Computed properties of Mg3Y3PdSi2 (P-62m)

Mg3Y3PdSi2 was modelled from Mg3Y3PtSi2 (P-62m; itself a constructed crystal) by replacing Pt by Pd.

Our DFT code relaxed the cell in r2SCAN, with our DFT code's soft PAW datasets, plane waves to 500 eV, Gaussian smearing of 0.1 eV. A copy was also relaxed with PBEsol (our DFT code).

Computing times, on virtual CPUs of a shared AMD EPYC server
Method | k-points | One run
r2SCAN (our DFT code) | 6×6×8 | 54 s on 1 CPU
PBEsol (our DFT code) | 6×6×8 | 34 s on 1 CPU
SCAN (GPAW) | 6×6×8 | not given
HSE06 (our DFT code) | 6×6×8 | 52 s on 8 CPUs
HSE12s (our DFT code) | 6×6×8 | 44 s on 8 CPUs
One run is the wall time to compute the 9-atom cell from scratch, at fixed geometry with those k-points, plus any analysis of its bands, orbitals and charges, which differs between methods.

The resistivity is only the part that phonons cause in a perfect, ordered crystal, by the Boltzmann equation with harmonic phonons and no thermal expansion. In tests, half of 74 compounds measured 1.1 to 2 times r2SCAN's value, or 1.2 to 2.1 times PBEsol's, in part from their defects. A quarter measured more, carbides often several times as much, and a few about a third less than was computed. The mean over directions is the inverse of the mean conductivity, and is near a polycrystal's value.

Property | r2SCAN | PBEsol
Formation energy (eV/atom) | −0.741 | −0.706
Volume per atom (Å³) | 21.49 | 20.90
Resistivity from phonons at 300 K (mean over directions), in μΩ cm | 43.6 | 44.9
Bulk modulus (GPa) | n/a | 78

It has no band gap in r2SCAN. It has none in HSE06 or HSE12s either. GAM in the program VASP disagrees on the formation energy, giving −0.430 eV/atom.

At 0 K, r2SCAN finds no imaginary vibration in a supercell of 108 atoms.

The crystal is hexagonal (P-62m). Its primitive cell in JSON:
{"lattice_angstrom": [[7.2513, 0.0, 0.0], [-3.6256, 6.2798, 0.0], [0.0, 0.0, 4.2479]], "species": ["Mg", "Mg", "Mg", "Si", "Si", "Y", "Y", "Y", "Pd"], "fractional": [[0.0, 0.2419, 0.5], [0.2419, 0.0, 0.5], [0.7581, 0.7581, 0.5], [0.6667, 0.3333, 0.5], [0.3333, 0.6667, 0.5], [0.0, 0.5822, 0.0], [0.5822, 0.0, 0.0], [0.4178, 0.4178, 0.0], [0.0, 0.0, 0.0]]}